Relaxed surfaces of SbHf4Ge6Te (Amm2)

Miller indices refer to the conventional cell with roughly a = 3.8 Å, b = 3.8 Å, c = 32.0 Å. A slab's termination, or an adsorbate's site, needn't be the most stable one. Unless it was free, the lattice is the bulk crystal's, which may come from another functional.

A (001) slab (6 Ge, 4 Hf, 1 Sb and 1 Te atoms), relaxed in r2SCAN+rVV10 with the first 4 atoms held:
12
Lattice="3.7826 0 0 0 3.8009 0 0 0 28.9237" pbc="T T F"
Hf 1.891 0 12.882
Ge 0 1.9 13.535
Ge 1.891 1.9 15.318
Hf 0 0 16.003
Sb 1.891 0 7.439
Hf 0 1.9 8.583
Ge 0 0 10.712
Ge 1.891 1.9 10.718
Ge 1.891 0 18.168
Ge 0 1.9 18.158
Hf 1.891 1.9 20.252
Te 0 0 21.577

A (117) slab (30 Ge, 20 Hf, 5 Sb and 5 Te atoms), relaxed in r2SCAN+rVV10 with the first 14 atoms held:
60
Lattice="5.3623 0 0 1.2954 18.5296 0 0 0 25.5192" pbc="T T F"
Te 1.373 8.623 11.084
Sb 4.054 10.394 12.124
Hf 1.36 16.393 12.538
Ge 4.08 0.643 12.615
Ge 2.707 13.845 12.596
Ge 5.388 13.846 12.596
Hf 1.373 11.338 12.678
Hf 1.386 6.256 12.803
Ge 2.733 3.768 12.897
Ge 5.414 3.768 12.896
Ge 4.041 16.955 12.868
Hf 1.399 1.233 12.962
Te 4.067 7.265 13.395
Sb 1.386 9.036 14.436
Sb 4.031 13.708 7.319
Ge 4.099 3.206 7.806
Ge 2.665 16.611 7.923
Ge 5.364 16.598 7.934
Ge 2.647 1.194 8.023
Hf 5.343 0.615 8.126
Ge 5.413 6.342 8.215
Ge 2.694 6.35 8.208
Hf 1.35 14.095 8.196
Te 4.051 9.898 8.328
Hf 1.372 8.806 8.358
Hf 1.391 3.816 8.456
Sb 1.366 11.65 9.615
Ge 1.399 1.871 10.314
Hf 4.041 12.7 10.267
Ge 2.702 15.237 10.299
Ge 5.367 15.236 10.296
Hf 4.012 17.774 10.269
Ge 2.728 5.126 10.549
Ge 5.403 5.125 10.548
Hf 4.056 7.625 10.455
Hf 4.057 2.552 10.627
Ge 1.329 18.237 10.577
Ge 2.716 12.493 14.95
Hf 4.064 15.061 14.873
Ge 2.718 17.878 14.878
Hf 4.064 10.002 15.001
Ge 5.397 12.494 14.953
Hf 4.081 4.899 15.135
Ge 2.75 2.391 15.227
Ge 5.419 2.389 15.229
Ge 1.346 15.735 15.177
Hf 5.401 18.38 15.255
Te 1.393 5.989 15.828
Hf 1.391 8.787 17.149
Hf 1.379 13.816 17.058
Hf 1.409 3.507 17.338
Ge 2.714 11.274 17.315
Ge 5.416 11.267 17.32
Hf 2.775 17.036 17.336
Ge 5.472 16.442 17.475
Ge 0.122 1.038 17.598
Ge 2.741 1.063 17.566
Sb 4.07 8.124 17.647
Ge 4.032 14.429 17.71
Te 4.085 4.686 18.08

A (111) slab (48 Ge, 32 Hf, 8 Sb and 8 Te atoms), relaxed in r2SCAN+rVV10 with the first 40 atoms held:
96
Lattice="10.7246 0 0 -1.347 16.0339 0 0 0 25.687" pbc="T T F"
Hf 1.36 12.385 10.969
Hf 6.722 12.385 10.969
Te 4.041 13.551 11.067
Te 9.403 13.551 11.067
Sb 1.36 15.598 11.239
Sb 6.722 15.598 11.239
Hf 0.026 0.656 11.33
Hf 5.388 0.656 11.33
Hf 2.707 4.928 11.689
Hf 8.069 4.928 11.689
Ge 0.026 5.578 11.743
Ge 5.388 5.578 11.743
Ge 0.026 10.182 12.13
Ge 2.707 10.183 12.13
Ge 5.388 10.182 12.13
Ge 8.069 10.183 12.13
Ge 1.373 2.657 12.843
Ge 4.054 2.657 12.843
Ge 6.735 2.657 12.843
Ge 9.416 2.657 12.843
Ge 4.054 7.243 13.228
Ge 9.416 7.243 13.228
Hf 1.373 7.926 13.286
Hf 6.735 7.926 13.286
Hf 4.054 12.161 13.641
Hf 9.416 12.161 13.641
Te 1.373 13.327 13.739
Te 6.735 13.327 13.739
Sb 4.054 15.374 13.91
Sb 9.416 15.374 13.91
Hf 2.72 0.432 14.002
Hf 8.082 0.432 14.002
Hf 0.039 4.704 14.361
Hf 5.401 4.704 14.361
Ge 2.72 5.354 14.415
Ge 8.082 5.354 14.415
Ge 0.039 9.959 14.801
Ge 2.72 9.958 14.801
Ge 5.401 9.959 14.801
Ge 8.082 9.958 14.801
Ge 4.165 3.036 7.715
Ge 1.224 3.07 7.735
Ge 4.06 7.551 7.811
Ge 9.433 7.556 7.804
Sb 0.007 0.361 8.036
Sb 5.393 0.313 8.053
Te 1.347 13.605 8.12
Te 6.722 13.65 8.146
Hf 1.357 8.19 8.238
Hf 6.701 8.204 8.23
Hf 4.032 12.544 8.544
Hf 9.406 12.527 8.55
Ge 2.674 5.687 8.722
Hf 2.696 0.845 8.752
Hf 8.064 0.816 8.817
Ge 8.032 5.746 8.805
Hf 0.019 5.22 9.119
Hf 5.323 5.201 9.117
Ge 0.014 10.341 9.364
Ge 2.705 10.345 9.387
Ge 8.063 10.334 9.389
Ge 5.376 10.355 9.363
Ge 6.723 2.908 10.08
Ge 9.428 2.908 10.089
Ge 1.374 2.877 10.25
Ge 4.06 2.883 10.244
Ge 1.413 7.352 10.669
Ge 6.77 7.37 10.67
Hf 4.051 8.097 10.666
Hf 9.412 8.083 10.667
Ge 6.731 2.464 15.431
Ge 9.446 2.471 15.425
Ge 1.403 2.449 15.603
Ge 4.058 2.458 15.58
Hf 4.118 7.602 15.901
Hf 9.485 7.576 15.901
Hf 6.751 11.84 16.245
Ge 6.807 7.114 16.303
Ge 1.435 7.165 16.269
Hf 1.385 11.971 16.273
Hf 0.077 0.185 16.565
Hf 5.385 0.188 16.563
Te 4.125 13.046 16.594
Te 9.367 13.049 16.601
Hf 8.073 4.485 16.912
Hf 2.689 4.607 16.852
Sb 1.381 15.205 16.933
Ge 0.038 5.247 17.219
Ge 5.364 5.241 17.187
Sb 6.741 15.706 17.244
Ge 2.712 9.62 17.372
Ge 5.404 9.641 17.354
Ge 8.09 9.567 17.368
Ge 0.023 9.691 17.351
Ge 6.685 2.229 17.934
Ge 9.508 2.245 17.927

A (115) slab (30 Ge, 20 Hf, 5 Sb and 5 Te atoms), relaxed in r2SCAN+rVV10 with the first 20 atoms held:
60
Lattice="5.3623 0 0 -1.3729 17.3267 0 0 0 26.5606" pbc="T T F"
Sb 1.36 13.19 11.22
Ge 0.013 16.674 11.228
Ge 2.694 16.674 11.228
Hf 4.041 14.2 11.643
Hf 4.054 9.179 12.445
Ge 0.039 6.727 12.87
Ge 2.72 6.726 12.869
Te 1.373 10.258 12.898
Ge 1.386 3.591 13.008
Hf 2.733 0.826 13.302
Hf 4.067 4.223 13.273
Ge 0.052 1.428 13.554
Sb 4.054 12.153 13.692
Ge 0.026 15.636 13.7
Ge 2.707 15.636 13.7
Hf 1.373 13.163 14.116
Hf 1.386 8.142 14.917
Ge 0.052 5.689 15.342
Ge 2.733 5.69 15.342
Te 4.067 9.221 15.37
Te 1.354 12.143 7.614
Hf 4.036 11.01 7.732
Ge 1.404 5.447 7.901
Ge -0.002 8.615 7.858
Ge 2.721 8.61 7.875
Ge -0.045 3.477 8.374
Hf 4.059 6.146 8.475
Sb 4.031 14.72 8.481
Hf 2.65 2.929 8.565
Ge 1.375 0.372 8.694
Ge 4.033 0.383 8.668
Hf 1.348 15.191 9.261
Hf 1.365 10.206 9.962
Ge 0.037 7.743 10.363
Ge 2.706 7.737 10.367
Te 4.043 11.36 10.434
Ge 4.072 4.471 10.564
Hf 1.36 5.199 10.781
Hf 0.023 1.858 10.87
Ge 2.7 2.381 11.118
Ge 4.096 2.621 15.422
Hf 1.416 3.159 15.708
Hf -1.294 17.155 15.8
Ge 2.72 0.541 16.001
Sb 1.38 11.074 16.114
Ge 0.038 14.623 16.204
Ge 2.717 14.624 16.198
Hf 4.061 12.164 16.575
Hf 4.077 7.085 17.301
Ge 0.05 4.654 17.848
Ge 2.777 4.644 17.884
Hf 4.148 2.11 17.971
Te 1.389 8.152 18.078
Hf 1.382 16.233 18.118
Ge 1.48 1.557 18.182
Ge 0.055 13.739 18.717
Ge 2.723 13.747 18.707
Ge -1.329 16.916 18.698
Hf 1.391 11.218 18.825
Sb 4.07 10.902 19.392

A (104) slab (18 Ge, 12 Hf, 3 Sb and 3 Te atoms), relaxed in r2SCAN+rVV10 with the first 12 atoms held:
36
Lattice="3.8009 0 0 1.9004 17.6782 0 0 0 24.4258" pbc="T T F"
Te 1.9 7.74 10.919
Ge 1.9 16.669 10.962
Ge 1.9 3.977 11.23
Ge 1.9 13.312 11.464
Hf 1.9 1.222 12.018
Hf 3.801 5.873 12.127
Hf 1.9 10.586 12.266
Hf 3.801 15.27 12.392
Ge 3.801 3.167 12.939
Ge 3.801 12.503 13.174
Ge 1.9 17.472 13.434
Sb 3.801 8.787 13.507
Te 1.9 9.434 7.39
Ge 3.801 0.981 7.617
Ge 1.9 5.483 7.752
Ge 1.9 14.832 7.928
Hf 1.9 2.82 8.667
Hf 3.801 7.598 8.697
Hf 1.9 12.203 8.937
Hf 3.801 16.97 8.996
Ge 3.801 4.855 9.412
Ge 3.801 14.193 9.583
Sb 3.801 10.396 10.046
Ge 3.801 1.344 10.05
Te 1.9 6.119 14.397
Ge 1.9 15.12 14.351
Ge 1.9 2.266 14.818
Ge 1.9 11.637 15.001
Hf 3.801 17.18 15.407
Hf 3.801 4.219 15.473
Hf 1.9 8.913 15.676
Hf 3.801 13.664 15.751
Ge 3.801 1.617 16.471
Ge 3.801 11.001 16.656
Ge 1.9 15.494 16.785
Sb 3.801 6.892 16.977

A (115) slab (30 Ge, 20 Hf, 5 Sb and 5 Te atoms), relaxed in r2SCAN+rVV10 with the first 23 atoms held:
60
Lattice="5.3623 0 0 -1.3729 17.3267 0 0 0 27.2241" pbc="T T F"
Ge 0.039 6.727 11.622
Ge 2.72 6.726 11.622
Te 1.373 10.258 11.65
Ge 1.386 3.591 11.761
Hf 4.067 4.223 12.026
Hf 2.733 0.826 12.055
Ge 0.052 1.428 12.307
Sb 4.054 12.153 12.445
Ge 0.026 15.636 12.453
Ge 2.707 15.636 12.453
Hf 1.373 13.163 12.868
Hf 1.386 8.142 13.67
Ge 0.052 5.689 14.094
Ge 2.733 5.69 14.095
Te 4.067 9.221 14.123
Ge 4.08 2.554 14.233
Hf 1.399 3.186 14.498
Hf -1.308 17.116 14.527
Ge 2.746 0.391 14.779
Sb 1.386 11.115 14.917
Ge 0.039 14.599 14.925
Ge 2.72 14.599 14.925
Hf 4.067 12.125 15.341
Sb 4.024 14.948 7.194
Ge 4.065 0.391 7.69
Ge 1.406 0.466 7.665
Hf 1.341 15.323 8.073
Te 4.05 11.167 8.749
Hf 1.372 10.092 8.925
Ge 0.056 7.646 9.111
Ge 2.71 7.65 9.135
Ge 4.094 4.541 9.155
Ge 2.666 2.532 9.553
Hf -0.002 1.921 9.662
Hf 1.408 5.191 9.651
Sb 1.367 13.073 9.779
Ge -0.003 16.709 10.029
Ge 2.691 16.687 10.057
Hf 4.044 14.186 10.314
Hf 4.057 9.199 11.17
Hf 4.075 7.109 16.155
Ge 1.417 1.61 16.642
Ge 0.052 4.641 16.587
Ge 2.744 4.646 16.577
Te 1.393 8.271 16.693
Hf 4.085 2.137 16.972
Hf 1.403 16.152 16.976
Ge -1.317 16.853 17.179
Ge 0.019 13.56 17.517
Ge 2.759 13.581 17.515
Hf 1.391 11.18 17.656
Sb 4.073 10.481 18.253
Hf 1.401 6.031 18.52
Ge 0.116 3.646 19.121
Ge 2.726 3.649 19.07
Te 4.08 7.313 19.103
Hf 1.459 1.087 19.182
Hf 4.091 15.296 19.238
Ge 4.143 0.521 19.433
Ge 1.38 15.814 19.844

A (113) slab (24 Ge, 16 Hf, 4 Sb and 4 Te atoms), relaxed in r2SCAN+rVV10 with the first 18 atoms held:
48
Lattice="5.3623 0 0 1.3212 16.4761 0 0 0 25.0603" pbc="T T F"
Ge 2.707 9.037 10.888
Ge 5.388 9.036 10.888
Sb 1.36 14.525 10.887
Hf 4.041 15.587 11.154
Ge 4.054 5.958 11.495
Hf 1.373 6.623 11.663
Hf 5.401 3.269 12.201
Ge 2.72 3.901 12.36
Hf 4.054 10.744 12.7
Ge 1.386 0.84 12.972
Ge 4.067 0.84 12.972
Te 1.373 11.879 12.986
Ge 2.72 8.382 13.488
Ge 5.401 8.383 13.488
Sb 4.054 13.871 13.487
Hf 1.373 14.933 13.754
Ge 1.386 5.304 14.096
Hf 4.067 5.968 14.263
Te 1.36 12.977 7.45
Hf 4.039 11.862 7.764
Sb 4.036 15.835 7.81
Ge 4.036 2.174 7.852
Ge 1.335 2.125 8.018
Ge 2.729 9.534 8.264
Ge 5.377 9.534 8.304
Hf 1.345 16.226 8.651
Ge 1.408 6.469 8.769
Hf 4.069 7.191 9.158
Ge 5.333 4.562 9.474
Hf 2.668 3.955 9.657
Hf 1.365 11.412 10.086
Ge 4.041 1.512 10.375
Te 4.043 12.617 10.375
Ge 1.357 1.482 10.472
Hf 2.736 2.668 14.774
Ge 5.369 3.359 14.866
Hf 1.377 10.123 15.232
Ge 4.079 0.232 15.61
Ge 1.367 0.186 15.717
Te 4.055 11.156 15.752
Ge 2.71 7.754 16.117
Ge 5.438 7.75 16.153
Hf 4.049 14.284 16.176
Sb 1.374 13.411 16.495
Hf 1.431 5.232 16.664
Ge 4.112 4.723 16.955
Hf 5.434 2.163 17.147
Ge 2.718 2.763 17.672

A (113) slab (24 Ge, 16 Hf, 4 Sb and 4 Te atoms), relaxed in r2SCAN+rVV10 with the first 19 atoms held:
48
Lattice="5.3623 0 0 1.3212 16.4761 0 0 0 25.6721" pbc="T T F"
Ge 2.707 9.037 10.888
Ge 5.388 9.036 10.888
Sb 1.36 14.525 10.887
Hf 4.041 15.587 11.154
Ge 4.054 5.958 11.495
Hf 1.373 6.623 11.663
Hf 5.401 3.269 12.201
Ge 2.72 3.901 12.36
Hf 4.054 10.744 12.7
Ge 1.386 0.84 12.972
Ge 4.067 0.84 12.972
Te 1.373 11.879 12.986
Ge 2.72 8.382 13.488
Ge 5.401 8.383 13.488
Sb 4.054 13.871 13.487
Hf 1.373 14.933 13.754
Ge 1.386 5.304 14.096
Hf 4.067 5.968 14.263
Hf 2.733 2.614 14.801
Te 1.362 13.06 7.455
Hf 4.045 12.059 7.782
Sb 4.039 15.341 7.993
Ge 2.73 9.621 8.322
Ge 5.359 9.624 8.31
Ge 1.416 6.464 8.739
Hf 1.355 16.077 8.667
Hf 4.07 7.241 9.147
Ge 5.328 4.599 9.53
Hf 2.667 4.029 9.773
Hf 1.362 11.438 10.087
Ge 4.024 1.544 10.2
Ge 1.377 1.534 10.258
Te 4.041 12.615 10.45
Ge 5.368 3.358 14.928
Hf 1.382 10.057 15.224
Ge 1.379 0.236 15.511
Ge 4.058 0.24 15.501
Te 4.058 11.202 15.76
Ge 2.714 7.718 16.126
Ge 5.438 7.722 16.14
Hf 4.055 14.355 16.258
Hf 1.434 5.19 16.673
Sb 1.371 13.652 16.942
Ge 4.134 4.672 16.971
Hf 5.401 2.029 17.276
Ge 2.688 2.771 17.717
Ge 5.41 16.143 17.994
Ge 2.749 16.186 18.008

A (015) slab (24 Ge, 16 Hf, 4 Sb and 4 Te atoms), relaxed in r2SCAN+rVV10 with the first 18 atoms held:
48
Lattice="3.7826 0 0 0 18.5898 0 0 0 27.5313" pbc="T T F"
Ge 0 17.277 11.672
Hf 1.891 9.56 11.839
Ge 0 2.082 11.864
Hf 0 4.876 12.414
Ge 1.891 12.334 12.401
Ge 1.891 15.745 12.584
Hf 1.891 0.22 12.972
Ge 1.891 3.054 13.498
Sb 1.891 6.789 13.487
Ge 0 13.306 14.034
Te 0 9.526 14.071
Hf 0 16.127 14.567
Ge 0 0.63 14.939
Ge 0 4.025 15.131
Hf 1.891 11.503 15.106
Hf 0 6.819 15.681
Ge 1.891 14.277 15.668
Ge 1.891 17.687 15.85
Te 0 5.535 7.385
Ge 0 9.546 7.45
Ge 0 15.202 8.218
Hf 0 12.197 8.292
Ge 0 0.277 8.504
Hf 1.891 7.485 8.55
Ge 1.891 10.292 9.059
Hf 0 2.983 9.245
Ge 1.891 13.927 9.271
Hf 1.891 16.871 9.73
Ge 1.891 1.066 10.112
Sb 1.891 4.896 10.167
Te 0 7.573 10.776
Ge 0 11.366 10.834
Hf 0 14.203 11.304
Hf 1.891 2.155 16.23
Ge 1.891 4.998 16.701
Sb 1.891 8.729 16.808
Te 0 11.445 17.401
Ge 0 15.309 17.42
Hf 0 18.085 17.802
Ge 0 2.434 18.256
Hf 1.891 13.429 18.284
Ge 0 6.052 18.487
Hf 0 8.832 18.974
Ge 1.891 16.117 19.017
Hf 1.891 4.144 19.247
Ge 1.891 1.161 19.318
Ge 1.891 6.801 20.092
Sb 1.891 10.989 20.103

A (111) slab (24 Ge, 16 Hf, 4 Sb and 4 Te atoms), relaxed in r2SCAN+rVV10 with the first 20 atoms held:
48
Lattice="5.3623 0 0 -1.347 16.0339 0 0 0 24.9732" pbc="T T F"
Ge 1.36 7.467 10.557
Hf 4.041 8.15 10.614
Hf 1.36 12.385 10.969
Te 4.041 13.551 11.067
Sb 1.36 15.598 11.239
Hf 0.026 0.656 11.33
Hf 2.707 4.928 11.689
Ge 0.026 5.578 11.743
Ge 0.026 10.182 12.13
Ge 2.707 10.183 12.13
Ge 1.373 2.657 12.843
Ge 4.054 2.657 12.843
Ge 4.054 7.243 13.228
Hf 1.373 7.926 13.286
Hf 4.054 12.161 13.641
Te 1.373 13.327 13.739
Sb 4.054 15.374 13.91
Hf 2.72 0.432 14.002
Hf 0.039 4.704 14.361
Ge 2.72 5.354 14.415
Ge 1.363 3.19 7.595
Ge 4.027 3.103 7.69
Ge 4.04 7.589 7.754
Sb 0.012 0.374 7.985
Hf 1.343 8.245 8.129
Te 1.341 13.653 8.133
Hf 4.023 12.56 8.535
Hf 2.688 0.887 8.762
Ge 2.645 5.764 8.77
Hf -0.042 5.198 9.059
Ge 0.001 10.372 9.325
Ge 2.689 10.37 9.325
Ge 1.352 2.903 10.195
Ge 4.034 2.9 10.247
Ge 0.044 9.927 14.754
Ge 2.72 9.931 14.772
Ge 1.403 2.434 15.596
Ge 4.057 2.438 15.619
Hf 4.125 7.589 15.9
Hf 1.379 11.823 16.233
Ge 1.442 7.158 16.277
Hf 0.048 0.145 16.505
Te 4.057 13.07 16.644
Hf 2.721 4.588 16.844
Ge 0.039 5.255 17.193
Sb 1.382 15.998 17.177
Ge 0.034 9.652 17.329
Ge 2.708 9.56 17.357

A (110) slab (48 Ge, 32 Hf, 8 Sb and 8 Te atoms), relaxed in r2SCAN+rVV10 with the first 36 atoms held:
96
Lattice="5.3623 0 0 0 31.9555 0 0 0 25.7245" pbc="T T F"
Ge 1.321 5.31 11.522
Ge 4.002 5.309 11.522
Ge 1.321 9.93 11.522
Hf 4.002 10.583 11.522
Hf 1.321 14.87 11.522
Sb 4.002 15.965 11.522
Te 1.321 18.019 11.522
Hf 4.002 19.19 11.522
Hf 1.321 23.439 11.522
Ge 4.002 24.124 11.522
Ge 1.321 28.727 11.522
Ge 4.002 28.727 11.522
Te 5.336 2.041 12.862
Hf 2.655 3.212 12.862
Hf 5.336 7.462 12.862
Ge 2.655 8.147 12.862
Ge 2.655 12.749 12.862
Ge 5.336 12.749 12.862
Ge 2.655 21.287 12.862
Ge 5.336 21.288 12.862
Ge 5.336 25.908 12.862
Hf 2.655 26.56 12.862
Hf 5.336 30.847 12.862
Sb 2.655 31.943 12.862
Ge 1.308 5.309 14.203
Ge 3.989 5.31 14.203
Ge 3.989 9.93 14.203
Hf 1.308 10.583 14.203
Hf 3.989 14.87 14.203
Sb 1.308 15.965 14.203
Te 3.989 18.019 14.203
Hf 1.308 19.19 14.203
Hf 3.989 23.439 14.203
Ge 1.308 24.124 14.203
Ge 1.308 28.727 14.203
Ge 3.989 28.727 14.203
Te 5.346 2.166 7.229
Sb 2.665 31.869 7.186
Ge 2.645 8.279 7.422
Ge 5.326 25.753 7.416
Hf 2.665 3.12 7.744
Hf 5.344 30.976 7.714
Hf 0.004 7.575 7.81
Hf 2.684 26.457 7.798
Sb 1.317 15.87 8.513
Ge 4.043 10.01 8.576
Te 4.003 18.149 8.564
Ge 1.358 24.043 8.594
Ge 1.327 5.319 8.762
Ge 4.011 5.329 8.764
Ge 1.338 28.704 8.764
Ge 4.006 28.717 8.753
Hf 1.366 10.446 8.988
Hf 3.999 14.996 8.989
Hf 1.326 19.106 9.032
Hf 4.048 23.582 8.994
Ge 0 12.739 10.016
Ge 2.645 12.738 10.042
Ge 2.676 21.302 10.023
Ge 5.336 21.304 10.053
Sb 5.343 0.062 10.233
Te 2.661 1.968 10.217
Hf 5.342 3.18 10.167
Hf 2.667 7.5 10.226
Hf 5.349 26.527 10.22
Hf 2.662 30.864 10.152
Ge 5.305 8.22 10.31
Ge 2.628 25.846 10.307
Hf 5.322 3.297 15.483
Hf 2.599 7.59 15.496
Ge 2.651 12.725 15.472
Ge 5.335 12.73 15.462
Ge 2.659 21.309 15.491
Ge 5.332 21.313 15.492
Hf 5.292 26.488 15.517
Hf 2.641 30.837 15.461
Te 2.642 2.06 15.732
Ge 2.605 25.899 15.834
Ge 5.266 8.006 15.904
Sb 5.326 31.394 16.213
Ge 1.308 5.408 16.77
Ge 3.985 5.46 16.791
Hf 4.01 10.55 16.789
Hf 1.309 14.829 16.781
Hf 4.016 19.307 16.819
Hf 1.308 23.498 16.778
Ge 1.31 28.65 16.76
Ge 3.973 28.674 16.759
Ge 1.337 9.775 16.991
Te 1.333 18.055 17.07
Ge 4.028 24.185 17.051
Sb 3.993 15.364 17.559
Ge 2.626 12.64 18.037
Ge 5.327 12.681 18.019
Ge 5.341 21.423 18.064
Ge 2.673 21.46 18.053

A (013) slab (18 Ge, 12 Hf, 3 Sb and 3 Te atoms), relaxed in r2SCAN+rVV10 with the first 15 atoms held:
36
Lattice="3.7826 0 0 0 16.9645 0 0 0 25.4963" pbc="T T F"
Ge 1.891 12.144 10.837
Ge 0 0.153 11.08
Te 0 5.755 11.099
Ge 0 9.472 11.79
Hf 1.891 15.076 11.808
Hf 0 2.789 12.157
Hf 1.891 7.496 12.495
Ge 1.891 0.792 12.87
Hf 0 12.137 12.857
Sb 1.891 4.459 13.579
Ge 1.891 10.109 13.58
Ge 0 15.101 13.817
Ge 1.891 13.421 14.416
Ge 0 1.43 14.66
Te 0 7.032 14.678
Te 0 4.393 7.379
Ge 0 15.911 7.47
Ge 0 8.308 8.146
Hf 1.891 13.895 8.387
Hf 0 1.535 8.661
Hf 1.891 6.091 8.877
Ge 1.891 16.474 9.193
Hf 0 10.824 9.362
Ge 1.891 8.756 9.865
Sb 1.891 3.214 9.973
Ge 0 13.816 10.265
Hf 1.891 16.35 15.347
Ge 0 10.788 15.524
Hf 0 4.121 15.716
Hf 1.891 8.777 15.978
Ge 1.891 2.037 16.382
Hf 0 13.447 16.368
Sb 1.891 6.01 17.227
Ge 1.891 11.259 17.24
Ge 0 16.434 17.565
Ge 1.891 14.863 17.89
